Relaxed structures from a DFT study of interstitial H in amorphous In-Ga-Zn oxide (In:Ga:Zn = 10:1:1)

They can include metastable forms and reference structures, such as a clean host or a free molecule. Learned potentials proposed many of the starting structures, and made any amorphous part.

A periodic cell (Ga6HIn60O105Zn6, charge +1), relaxed in r2SCAN:
178
Lattice="13.3139 0 0 0 13.3139 0 0 0 13.3139" pbc="T T T"
O 12.523 2.191 0.102
O 2.459 4.85 0.088
O 1.814 7.754 0.079
In 6.232 3.451 0.231
Zn 10.837 5.692 0.19
In 12.982 7.902 0.158
In 6.362 6.78 0.328
O 8.543 10.77 0.372
O 1.911 2.376 0.517
In 6.61 9.78 0.51
In 8.1 12.778 0.728
O 12.733 5.71 0.777
O 6.045 11.824 0.754
O 10.034 0.226 0.989
O 4.703 2.253 1.018
O 4.913 8.447 0.983
In 9.759 9.276 0.976
In 2.871 9.578 0.966
In 12.886 11.35 1.044
O 4.935 5.428 1.17
In 0.548 1.07 1.349
In 3.03 6.457 1.348
O 9.64 3.143 1.619
Ga 8.537 4.7 1.634
O 1.238 10.559 1.92
In 3.037 3.414 1.98
O 10.037 5.774 1.981
O 11.166 10.694 2.133
O 7.044 3.585 2.234
O 7.455 6.283 2.273
O 7.164 0.316 2.445
O 12.662 8.03 2.37
O 12.855 13.017 2.457
O 2.738 8.138 2.61
O 6.463 9.811 2.743
O 3.704 10.666 2.74
In 5.359 11.987 2.684
O 2.238 5.182 2.806
In 5.745 1.931 2.889
In 11.937 5.838 2.924
In 10.815 12.794 2.871
O 9.238 8.884 2.978
O 12.114 3.595 3.127
O 4.32 0.405 3.209
O 1.637 1.958 3.237
In 5.876 5.181 3.176
Ga 10.383 2.899 3.26
In 4.748 8.689 3.312
O 4.464 3.595 3.518
In 11.279 9.102 3.595
Ga 2.017 10.92 3.557
In 1.066 7.897 3.821
In 8.6 6.889 3.884
O 10.012 1.21 3.952
O 4.757 6.714 4.019
O 9.174 11.696 4.049
Ga 2.861 0.854 4.191
In 7.792 10.08 4.33
In 7.88 0.183 4.441
O 13.235 6.301 4.434
O 10.622 7.005 4.354
O 1.919 12.553 4.447
In 0.247 3.091 4.533
O 9.603 4 4.546
O 6.414 11.893 4.509
In 3.263 5.374 4.693
O 1.07 9.826 4.743
O 6.739 1.961 4.771
H 9.866 11.662 4.754
O 11.48 12.403 4.943
O 7.107 5.406 4.957
Zn 7.799 3.595 5.205
O 4.519 9.61 5.206
O 8.015 8.273 5.366
In 0.116 12.746 5.438
O 1.699 4.221 5.461
O 2.213 7.128 5.492
O 11.5 9.441 5.624
O 3.449 1.571 5.736
O 12.937 1.455 5.783
In 10.65 0.743 6.055
O 12.439 4.148 6.098
Ga 10.621 4.264 6.105
In 5.36 11.266 6.225
O 8.676 0.17 6.341
O 4.389 4.255 6.265
In 10.7 7.616 6.348
In 0.565 5.83 6.398
In 5.401 1.975 6.45
In 3.308 8.618 6.559
Zn 2.785 3.144 6.688
O 7.333 10.562 6.696
In 5.918 5.506 6.821
In 13.187 9.651 6.833
O 9.954 5.736 6.912
O 10.224 2.692 7.008
O 7.014 3.402 7.061
O 5.829 13.19 7.109
O 12.633 7.394 7.287
O 0.33 11.728 7.261
O 4.499 7.145 7.415
In 7.514 8.578 7.397
O 1.695 9.275 7.736
In 12.629 2.42 7.773
O 4.178 10.526 7.798
In 7.812 12.396 7.874
O 11.403 0.473 7.982
O 1.428 2.959 7.995
O 7.268 6.5 8.045
O 9.539 8.289 8.001
O 1.747 5.964 8.151
In 8.531 2.746 8.318
O 2.783 13.165 8.331
O 4.498 1.962 8.396
In 2.213 11.194 8.46
O 12.451 4.239 8.836
In 9.284 6.152 8.826
Zn 12.863 12.701 8.823
Ga 3.375 6.617 8.882
O 12.082 9.64 8.927
Zn 10.144 9.869 8.999
In 4.785 13.169 9.014
O 9.286 11.583 9.145
O 8.494 0.864 9.224
O 4.826 5.394 9.331
In 2.165 1.55 9.352
In 12.498 7.561 9.361
O 6.755 8.85 9.356
O 0.052 1.231 9.505
O 6.485 11.826 9.455
Zn 10.312 0.035 9.633
O 9.535 4.131 9.559
In 1.183 4.528 9.597
In 4.995 3.348 9.782
In 5.072 10.027 9.754
O 3.788 8.306 9.856
O 7.078 3.197 10.026
In 6.168 6.933 9.984
O 10.813 6.73 10.214
O 1.003 11.36 10.179
O 2.871 3.429 10.359
O 3.924 11.688 10.416
In 11.424 3.817 10.573
O 2.375 6.24 10.605
O 11.817 12.394 10.576
O 8.114 6.328 10.695
In 7.336 1.244 10.948
O 9.632 9.637 10.942
In 12.573 10.409 10.899
In 8.016 10.966 10.863
O 5.25 0.829 10.98
O 0.148 8.263 11.049
O 10.903 1.744 11.179
O 1.977 0.895 11.328
O 0.022 4.225 11.33
In 2.257 8.273 11.323
In 8.369 4.289 11.391
In 12.856 0.81 11.528
In 9.398 7.726 11.602
O 6.155 10.278 11.737
In 3.697 5.141 11.76
O 5.301 6.536 11.85
In 2.188 12.103 11.793
O 4.902 3.414 11.948
O 7.63 12.778 11.974
In 5.311 12.23 12.099
O 10.316 4.291 12.325
O 2.676 10.105 12.324
In 3.573 1.65 12.527
O 8.012 2.387 12.584
O 12.476 9.929 12.925
O 0.399 12.819 13.048
O 3.623 12.925 13.116
In 10.277 2.117 13.229
O 10.788 7.707 13.221
O 7.941 8.147 13.233
In 0.488 4.039 13.28
O 7.656 5.026 13.26

A periodic cell (Ga6HIn60O105Zn6, charge +1), relaxed in HSE06:
178
Lattice="13.3139 0 0 0 13.3139 0 0 0 13.3139" pbc="T T T"
O 12.532 2.232 0.125
O 2.455 4.856 0.096
O 1.799 7.752 0.08
In 6.251 3.428 0.219
Zn 10.857 5.703 0.194
In 12.977 7.921 0.204
In 6.344 6.777 0.313
O 8.527 10.756 0.436
O 1.922 2.379 0.53
In 6.594 9.785 0.506
In 8.103 12.763 0.74
O 12.744 5.732 0.789
O 6.05 11.83 0.756
O 10.017 0.237 1.005
O 4.713 2.264 1.022
O 4.899 8.47 0.959
In 9.722 9.253 1.011
In 2.858 9.582 0.958
In 12.885 11.355 1.029
O 4.923 5.469 1.172
In 0.541 1.085 1.328
In 3.017 6.46 1.359
O 9.636 3.151 1.637
Ga 8.533 4.714 1.638
O 1.238 10.58 1.903
In 3.032 3.414 1.99
O 10.051 5.767 1.971
O 11.174 10.686 2.128
O 7.03 3.59 2.221
O 7.469 6.273 2.29
O 7.16 0.318 2.448
O 12.647 8.036 2.391
O 12.835 13.03 2.401
O 2.717 8.146 2.601
O 6.435 9.808 2.734
O 3.694 10.674 2.728
In 5.344 11.993 2.675
O 2.245 5.181 2.809
In 5.745 1.938 2.894
In 11.915 5.849 2.949
In 10.818 12.798 2.87
O 9.232 8.891 3.007
O 4.32 0.412 3.205
O 1.63 1.964 3.247
O 12.098 3.623 3.171
In 5.869 5.188 3.162
Ga 10.373 2.909 3.28
In 4.728 8.7 3.307
O 4.47 3.602 3.499
Ga 2.009 10.927 3.543
In 11.268 9.109 3.6
In 1.063 7.901 3.831
In 8.548 6.897 3.931
O 10.024 1.211 3.955
O 4.735 6.72 3.974
O 9.167 11.695 4.037
Ga 2.861 0.858 4.187
In 7.769 10.089 4.301
In 7.866 0.173 4.435
O 10.568 7.01 4.37
O 1.894 12.565 4.428
In 0.24 3.093 4.544
O 13.194 6.346 4.463
O 6.4 11.884 4.499
O 9.597 3.989 4.58
In 3.267 5.378 4.689
O 1.066 9.827 4.718
H 9.846 11.674 4.746
O 6.729 1.944 4.779
O 11.487 12.421 4.933
O 7.073 5.398 4.965
Zn 7.781 3.595 5.223
O 4.478 9.622 5.199
O 7.86 8.287 5.327
O 1.693 4.229 5.448
In 0.112 12.763 5.44
O 2.212 7.122 5.485
O 11.536 9.407 5.618
O 3.467 1.572 5.729
O 12.945 1.46 5.785
In 10.638 0.743 6.055
O 12.446 4.143 6.12
Ga 10.628 4.239 6.132
In 5.364 11.245 6.225
O 8.685 0.122 6.318
O 4.378 4.279 6.251
In 0.58 5.828 6.399
In 10.763 7.581 6.355
In 5.407 1.942 6.467
In 3.31 8.604 6.552
Zn 2.786 3.148 6.67
O 7.321 10.558 6.703
In 5.903 5.494 6.846
In 13.202 9.667 6.819
O 10.002 5.726 6.943
O 10.193 2.672 7.013
O 7.005 3.381 7.078
O 5.826 13.168 7.11
O 0.347 11.735 7.241
O 12.663 7.392 7.31
O 4.48 7.141 7.417
In 7.511 8.57 7.379
O 1.708 9.306 7.695
In 12.663 2.386 7.78
O 4.187 10.533 7.804
O 9.539 8.292 7.941
In 7.802 12.382 7.854
O 11.441 0.476 7.963
O 1.446 2.926 7.997
O 7.282 6.489 8.03
O 1.751 5.937 8.158
In 8.527 2.761 8.343
O 4.547 1.95 8.42
In 2.234 11.205 8.434
O 2.812 13.168 8.356
In 9.288 6.16 8.827
Zn 12.897 12.693 8.829
O 12.459 4.158 8.864
Ga 3.378 6.606 8.892
O 12.081 9.662 8.926
Zn 10.136 9.851 8.993
In 4.806 13.161 9.031
O 9.277 11.578 9.112
O 8.505 0.872 9.224
O 4.859 5.383 9.285
O 6.71 8.817 9.319
In 2.187 1.549 9.369
In 12.483 7.596 9.362
O 6.496 11.817 9.443
O 0.079 1.21 9.538
O 9.543 4.141 9.573
In 1.183 4.514 9.596
Zn 10.313 13.292 9.569
In 5.009 3.353 9.793
In 5.065 10.011 9.752
O 3.765 8.311 9.861
In 6.181 6.909 9.972
O 7.089 3.197 10.052
O 10.792 6.795 10.193
O 1.027 11.392 10.15
O 2.883 3.45 10.335
O 3.952 11.678 10.427
In 11.432 3.789 10.595
O 2.403 6.231 10.609
O 11.818 12.371 10.562
O 8.122 6.333 10.696
In 8 10.989 10.836
O 9.555 9.629 10.911
In 12.636 10.41 10.886
O 5.3 0.802 10.994
In 7.366 1.238 10.956
O 0.175 8.288 11.003
O 10.925 1.753 11.232
O 2.05 0.896 11.33
O 0.018 4.282 11.335
In 2.257 8.26 11.331
In 8.38 4.299 11.399
In 12.824 0.776 11.523
In 9.379 7.743 11.611
O 6.166 10.288 11.732
In 3.691 5.121 11.775
O 5.311 6.495 11.827
In 2.216 12.109 11.776
O 4.894 3.396 11.955
O 7.669 12.773 11.982
In 5.327 12.227 12.1
O 10.318 4.306 12.324
O 2.635 10.103 12.324
In 3.594 1.627 12.564
O 8.02 2.395 12.581
O 12.529 9.932 12.905
O 0.393 12.836 13.022
O 3.641 12.905 13.115
O 10.773 7.74 13.223
O 7.916 8.142 13.244
In 10.286 2.129 13.261
In 0.491 4.06 13.274
O 7.644 5.023 13.262

A periodic cell (Ga6HIn60O105Zn6, charge -1), relaxed in r2SCAN:
178
Lattice="13.3139 0 0 0 13.3139 0 0 0 13.3139" pbc="T T T"
O 12.505 2.197 0.077
O 2.437 4.857 0.132
Zn 10.842 5.702 0.146
O 1.868 7.737 0.082
In 13.056 7.834 0.115
O 8.738 10.723 0.112
In 6.266 3.382 0.245
In 6.306 6.737 0.263
O 1.919 2.369 0.533
In 6.867 9.633 0.623
In 10.369 9.637 0.656
O 12.729 5.664 0.781
O 6.257 11.626 0.846
In 8.211 12.647 0.924
O 10.084 0.248 0.998
O 4.979 8.467 0.968
In 2.988 9.621 0.982
O 4.675 2.311 1.063
O 4.91 5.454 1.214
In 13.174 11.406 1.159
In 0.511 1.156 1.402
In 3.056 6.49 1.391
O 9.595 3.158 1.647
Ga 8.498 4.713 1.655
O 10 5.809 1.909
In 3 3.469 1.993
O 1.459 10.604 2.081
O 11.45 10.835 2.165
O 6.968 0.482 2.321
O 6.997 3.642 2.274
O 7.433 6.288 2.26
O 12.784 8.053 2.284
O 9.604 9.067 2.532
In 5.272 12.26 2.519
O 2.791 8.198 2.626
O 3.938 10.674 2.616
O 12.905 13.111 2.55
O 2.211 5.237 2.835
In 11.922 5.83 2.882
O 6.808 9.274 2.877
In 10.823 12.769 2.941
In 5.675 2.067 2.983
O 12.062 3.582 3.13
O 4.194 0.558 3.164
O 1.594 2.009 3.292
Ga 10.328 2.896 3.294
In 5.87 5.277 3.253
In 8.784 7.355 3.33
In 4.837 8.728 3.329
O 8.858 11.916 3.256
In 11.469 9.188 3.547
O 4.395 3.692 3.557
In 1.094 7.846 3.788
Ga 2.328 10.739 3.797
O 9.991 1.213 3.979
O 4.664 6.773 4.052
Ga 2.771 0.845 4.234
O 10.709 7.098 4.165
In 7.856 0.182 4.302
In 7.961 10.306 4.307
O 13.265 6.222 4.355
O 6.284 11.861 4.36
O 1.992 12.473 4.509
In 0.18 3.103 4.569
O 9.521 3.972 4.572
O 0.933 9.778 4.718
O 6.699 1.907 4.819
In 3.224 5.362 4.752
O 3.857 9.925 5.019
O 11.468 12.374 4.955
O 6.841 5.279 5.107
O 8.533 8.444 5.179
Zn 7.716 3.595 5.272
In 0.116 12.678 5.366
O 1.628 4.239 5.524
O 2.141 7.113 5.523
O 11.445 9.502 5.581
O 12.961 1.41 5.797
O 3.396 1.512 5.788
In 10.596 0.649 6.063
O 12.37 4.128 6.11
Ga 10.55 4.231 6.119
H 5.853 8.376 6.144
In 5.292 11.243 6.128
O 8.639 0.005 6.237
In 10.464 7.706 6.173
O 4.283 4.152 6.344
In 0.436 5.869 6.383
In 5.349 1.899 6.514
O 7.323 10.61 6.541
In 3.278 8.607 6.569
Zn 2.691 3.085 6.685
In 13.136 9.614 6.777
In 5.774 5.423 6.938
O 9.943 5.757 6.857
O 10.169 2.626 7.003
O 6.933 3.281 7.144
O 5.765 13.124 7.115
O 12.473 7.436 7.162
In 7.345 8.491 7.156
O 0.329 11.7 7.243
O 4.21 6.989 7.429
O 1.634 9.225 7.749
In 12.608 2.305 7.782
O 4.193 10.445 7.76
In 7.784 12.309 7.844
O 9.361 8.285 7.933
O 11.419 0.418 7.998
O 1.39 2.89 8.037
O 7.225 6.383 8.052
In 8.508 2.71 8.347
O 1.37 6.139 8.326
In 2.187 11.12 8.449
O 2.794 13.075 8.413
O 4.457 1.874 8.503
O 12.396 4.08 8.844
In 9.274 6.176 8.767
O 12.065 9.598 8.917
Zn 12.904 12.632 8.86
Ga 3.234 6.624 8.966
Zn 10.102 9.759 8.952
In 4.801 13.092 9.085
O 8.491 0.805 9.214
O 6.72 8.759 9.248
O 9.263 11.504 9.158
O 4.785 5.353 9.289
In 12.603 7.508 9.264
In 2.204 1.513 9.387
O 9.506 4.128 9.543
O 6.509 11.802 9.479
O 0.089 1.141 9.614
In 1.1 4.473 9.598
Zn 10.282 13.25 9.592
In 5.154 9.987 9.748
In 4.987 3.332 9.803
In 6.177 6.875 9.947
O 3.727 8.338 9.866
O 7.066 3.136 10.06
O 10.849 6.737 10.109
O 0.965 11.348 10.191
O 2.827 3.473 10.354
O 3.982 11.587 10.49
In 11.371 3.781 10.582
O 11.755 12.338 10.613
O 2.354 6.235 10.652
O 8.134 6.307 10.671
In 12.509 10.344 10.901
In 7.372 1.182 10.979
O 9.813 9.606 10.971
In 8.169 10.957 11.023
O 5.305 0.735 11.073
O 0.127 8.275 11.077
O 10.848 1.724 11.204
O 2.2 0.849 11.348
O 13.261 4.33 11.341
In 2.249 8.295 11.344
In 8.342 4.288 11.378
In 12.736 0.728 11.579
In 9.428 7.684 11.587
In 3.65 5.073 11.781
O 5.262 6.449 11.791
O 6.286 10.209 11.758
In 2.258 12.097 11.777
O 4.895 3.36 11.964
O 7.689 12.774 12.08
In 5.449 12.121 12.162
O 10.282 4.282 12.327
O 2.498 10.12 12.388
In 3.684 1.544 12.627
O 8.02 2.389 12.585
O 12.38 9.993 13.027
O 10.909 7.676 13.111
O 7.901 8.003 13.102
O 0.47 12.862 13.066
O 3.772 12.794 13.227
In 10.216 2.115 13.256
In 0.487 4.021 13.257
O 7.618 4.987 13.259

A periodic cell (Ga6HIn60O105Zn6, charge -1), relaxed in HSE06:
178
Lattice="13.3139 0 0 0 13.3139 0 0 0 13.3139" pbc="T T T"
O 12.518 2.247 0.097
O 2.466 4.864 0.074
O 1.804 7.758 0.09
In 13.009 7.861 0.15
In 6.274 3.356 0.196
Zn 10.848 5.701 0.168
O 8.69 10.729 0.161
In 6.295 6.736 0.271
O 1.923 2.387 0.523
In 6.825 9.649 0.63
In 10.314 9.638 0.661
O 12.736 5.68 0.797
O 6.19 11.629 0.867
In 8.18 12.653 0.909
O 10.05 0.245 1.006
O 4.685 2.306 1.021
O 4.942 8.531 0.982
In 2.99 9.618 0.984
In 13.072 11.456 1.068
O 4.887 5.523 1.247
In 3.007 6.488 1.344
In 0.512 1.189 1.387
Ga 8.491 4.697 1.64
O 9.597 3.145 1.665
In 3.03 3.479 1.944
O 10.011 5.773 1.934
O 1.395 10.665 1.924
O 6.979 3.623 2.218
O 11.421 10.822 2.161
O 6.976 0.439 2.327
O 7.445 6.274 2.258
O 12.793 8.082 2.301
O 12.857 13.124 2.446
O 9.599 9.004 2.517
O 2.792 8.175 2.606
In 5.277 12.207 2.595
O 3.824 10.702 2.732
O 2.213 5.219 2.79
In 5.684 2.039 2.943
In 11.943 5.814 2.905
O 6.759 9.32 2.865
In 10.816 12.763 2.951
O 4.203 0.537 3.158
O 12.062 3.595 3.17
In 5.867 5.247 3.217
O 1.589 2.025 3.283
Ga 10.331 2.897 3.315
In 4.821 8.695 3.349
O 8.882 11.892 3.313
In 8.799 7.302 3.353
O 4.404 3.664 3.511
In 11.432 9.16 3.523
Ga 2.139 10.909 3.607
In 1.114 7.891 3.8
O 10.001 1.204 3.989
O 4.71 6.736 4.111
Ga 2.799 0.915 4.228
O 10.716 7.066 4.179
In 7.869 0.163 4.303
In 7.946 10.281 4.29
O 13.283 6.278 4.361
O 6.315 11.862 4.404
O 1.937 12.564 4.477
In 0.194 3.112 4.583
O 9.54 3.936 4.617
In 3.199 5.364 4.696
O 1.085 9.824 4.687
O 6.694 1.867 4.772
O 6.927 5.258 5.016
O 11.512 12.413 4.957
O 8.595 8.47 5.152
O 4.265 9.697 5.151
Zn 7.717 3.552 5.302
O 1.639 4.244 5.503
O 2.158 7.124 5.515
In 0.125 12.737 5.456
O 11.541 9.439 5.552
O 12.979 1.446 5.818
O 3.466 1.594 5.764
In 10.583 0.648 6.07
Ga 10.573 4.223 6.145
O 12.391 4.165 6.112
H 6.141 7.833 6.136
In 10.5 7.683 6.178
In 5.326 11.202 6.17
O 8.647 13.273 6.242
O 4.302 4.366 6.321
In 0.469 5.879 6.382
In 5.42 1.82 6.519
In 3.253 8.61 6.572
O 7.311 10.534 6.579
Zn 2.786 3.187 6.702
In 5.765 5.772 6.671
In 13.124 9.63 6.839
O 9.974 5.754 6.886
O 10.216 2.615 7.032
O 7.002 3.116 7.109
O 5.781 13.079 7.141
O 12.499 7.433 7.228
In 7.4 8.477 7.211
O 0.341 11.7 7.263
O 4.252 7.105 7.533
O 1.632 9.263 7.723
In 12.631 2.31 7.786
O 4.18 10.484 7.809
In 7.779 12.283 7.843
O 9.382 8.255 7.93
O 11.442 0.404 7.979
O 1.421 2.883 8.004
O 7.202 6.239 8.121
O 1.471 6.052 8.268
In 8.534 2.686 8.366
O 2.806 13.086 8.415
O 4.492 1.875 8.482
In 2.215 11.13 8.471
In 9.242 6.131 8.778
O 12.407 4.049 8.868
O 12.03 9.629 8.931
Zn 12.926 12.65 8.874
Ga 3.199 6.647 8.993
Zn 10.061 9.743 8.986
O 9.246 11.494 9.142
In 4.801 13.075 9.099
O 8.508 0.794 9.244
O 6.659 8.709 9.238
In 12.488 7.55 9.311
In 2.215 1.526 9.366
O 4.656 5.382 9.471
O 6.514 11.768 9.476
Zn 10.287 13.2 9.545
O 0.098 1.158 9.608
O 9.52 4.104 9.562
In 1.105 4.466 9.587
In 5.001 3.35 9.756
In 5.114 9.955 9.772
In 6.165 6.816 9.944
O 3.636 8.383 9.895
O 7.069 3.133 10.063
O 10.779 6.753 10.127
O 0.98 11.356 10.187
O 2.818 3.456 10.331
O 3.98 11.59 10.496
In 11.381 3.77 10.606
O 11.764 12.345 10.601
O 2.274 6.265 10.672
O 8.117 6.285 10.697
In 12.541 10.378 10.896
In 7.369 1.177 10.977
O 9.668 9.587 10.962
In 8.089 10.969 10.988
O 5.319 0.72 11.056
O 0.078 8.312 11.067
O 2.219 0.848 11.315
O 10.877 1.744 11.251
O 13.262 4.341 11.336
In 8.353 4.274 11.381
In 2.19 8.308 11.364
In 12.735 0.75 11.559
In 9.361 7.682 11.615
In 3.664 5.107 11.693
O 5.245 6.513 11.819
O 6.242 10.222 11.764
In 2.262 12.11 11.779
O 4.893 3.374 11.93
O 7.656 12.765 12.085
In 5.421 12.129 12.178
O 10.279 4.289 12.334
O 2.473 10.131 12.404
In 3.677 1.567 12.587
O 8.027 2.38 12.572
O 12.305 10.013 12.995
O 0.446 12.894 13.012
O 10.875 7.686 13.113
O 7.859 8.016 13.13
In 0.508 4.055 13.238
O 3.747 12.827 13.196
In 10.236 2.114 13.284
O 7.603 4.978 13.25

A periodic cell (Ga6HIn60O105Zn6, charge +1), relaxed in r2SCAN:
178
Lattice="13.3139 0 0 0 13.3139 0 0 0 13.3139" pbc="T T T"
O 12.493 2.167 0.067
O 2.423 4.833 0.141
Zn 10.87 5.666 0.101
O 1.897 7.725 0.055
In 13.086 7.779 0.083
In 6.299 3.341 0.239
O 8.692 10.717 0.248
In 6.307 6.704 0.267
In 10.412 9.663 0.34
O 1.901 2.355 0.541
In 6.837 9.633 0.547
O 12.746 5.656 0.763
O 6.205 11.599 0.907
In 8.165 12.666 0.916
O 10.06 0.208 1.022
In 3.016 9.585 0.976
O 4.679 2.317 1.066
O 5.036 8.533 1.052
In 13.086 11.429 1.103
O 4.881 5.487 1.227
In 0.498 1.136 1.41
In 3.007 6.458 1.403
O 9.575 3.117 1.635
Ga 8.525 4.718 1.655
O 10.035 5.779 1.837
O 1.412 10.616 1.936
In 2.978 3.457 1.995
O 11.368 10.765 2.092
O 7.441 6.285 2.24
O 6.969 0.457 2.347
O 7.001 3.641 2.272
O 12.801 8.027 2.257
O 9.541 9 2.334
H 9.122 9.876 2.421
O 12.86 13.07 2.524
O 2.793 8.181 2.612
In 5.228 12.249 2.573
O 3.857 10.666 2.765
O 2.149 5.228 2.854
In 11.851 5.83 2.888
In 5.676 2.066 2.986
In 10.784 12.709 2.959
O 12.046 3.579 3.124
O 6.923 9.158 3.068
O 4.182 0.571 3.17
In 5.865 5.258 3.226
O 1.571 1.997 3.282
Ga 10.317 2.865 3.275
In 4.856 8.693 3.357
O 8.841 11.774 3.354
In 8.482 7.471 3.505
In 11.445 9.12 3.452
O 4.38 3.685 3.551
Ga 2.154 10.856 3.616
In 1.099 7.811 3.781
O 9.959 1.181 3.98
O 4.673 6.734 4.065
O 10.506 7.205 4.088
Ga 2.767 0.881 4.243
In 7.874 0.202 4.295
O 13.075 6.36 4.443
O 6.235 11.939 4.447
O 9.535 3.978 4.537
O 1.951 12.51 4.484
In 0.161 3.086 4.553
In 7.773 10.398 4.58
In 3.234 5.328 4.741
O 1.163 9.751 4.737
O 6.715 1.932 4.827
O 11.468 12.356 4.965
O 6.909 5.363 5.063
Zn 7.729 3.636 5.242
O 4.426 9.649 5.217
O 8.456 8.504 5.385
In 0.1 12.711 5.402
O 1.612 4.223 5.487
O 2.133 7.066 5.498
O 11.572 9.419 5.496
O 12.937 1.417 5.801
O 3.401 1.534 5.795
In 10.58 0.638 6.074
O 12.362 4.109 6.111
Ga 10.542 4.216 6.097
In 10.548 7.679 6.165
In 5.216 11.339 6.224
O 8.659 13.168 6.207
O 4.303 4.183 6.337
In 0.454 5.837 6.391
In 5.351 1.959 6.521
In 3.223 8.589 6.511
Zn 2.696 3.12 6.692
O 7.187 10.551 6.697
O 9.962 5.764 6.835
In 13.163 9.603 6.806
In 5.82 5.466 6.906
O 10.108 2.621 6.962
O 6.944 3.368 7.125
O 12.526 7.413 7.246
O 5.798 13.186 7.168
O 0.313 11.701 7.256
O 4.391 7.125 7.387
In 7.557 8.578 7.387
O 1.661 9.242 7.747
In 12.623 2.353 7.771
O 4.157 10.544 7.848
In 7.784 12.371 7.904
O 11.394 0.47 8.008
O 1.397 2.909 8.036
O 7.259 6.541 7.986
O 9.562 8.3 8.019
O 1.629 6.006 8.181
In 8.487 2.725 8.341
In 2.182 11.17 8.44
O 2.796 13.125 8.403
O 4.478 1.915 8.506
O 12.413 4.152 8.826
In 9.295 6.141 8.757
Zn 12.873 12.685 8.827
Ga 3.337 6.597 8.876
O 12.105 9.634 8.942
Zn 10.172 9.835 9.065
In 4.788 13.141 9.117
O 8.483 0.813 9.208
O 4.875 5.377 9.203
O 9.27 11.525 9.202
In 12.498 7.547 9.331
In 2.204 1.544 9.397
O 6.795 8.847 9.357
O 9.523 4.118 9.525
O 6.516 11.831 9.516
O 0.087 1.174 9.587
In 1.141 4.514 9.582
Zn 10.309 0.02 9.664
In 5.002 3.367 9.814
In 5.127 10.031 9.767
O 3.853 8.29 9.865
In 6.146 6.941 9.97
O 7.079 3.128 10.058
O 10.809 6.701 10.166
O 1.059 11.357 10.214
O 2.859 3.49 10.356
O 4.009 11.655 10.533
In 11.397 3.75 10.558
O 2.396 6.237 10.593
O 8.092 6.273 10.62
O 11.816 12.34 10.587
In 12.65 10.384 10.882
In 7.361 1.171 10.979
In 8.091 10.956 10.969
O 5.295 0.768 11.106
O 0.175 8.264 11.063
O 9.769 9.625 11.116
O 10.85 1.674 11.171
O 13.295 4.268 11.319
In 2.318 8.268 11.312
O 2.172 0.863 11.36
In 8.355 4.268 11.372
In 12.796 0.75 11.563
In 9.376 7.636 11.572
In 3.634 5.078 11.802
O 5.232 6.47 11.804
O 6.245 10.227 11.783
In 2.287 12.102 11.823
O 4.913 3.391 11.974
O 7.656 12.755 12.098
In 5.424 12.151 12.207
O 10.3 4.237 12.296
O 2.623 10.091 12.36
In 3.67 1.573 12.627
O 8.035 2.357 12.581
O 10.934 7.661 13.05
O 7.857 7.99 13.046
O 12.428 9.991 12.963
O 0.475 12.857 13.053
In 10.223 2.081 13.249
In 0.475 3.994 13.253
O 7.628 4.97 13.253
O 3.754 12.827 13.273
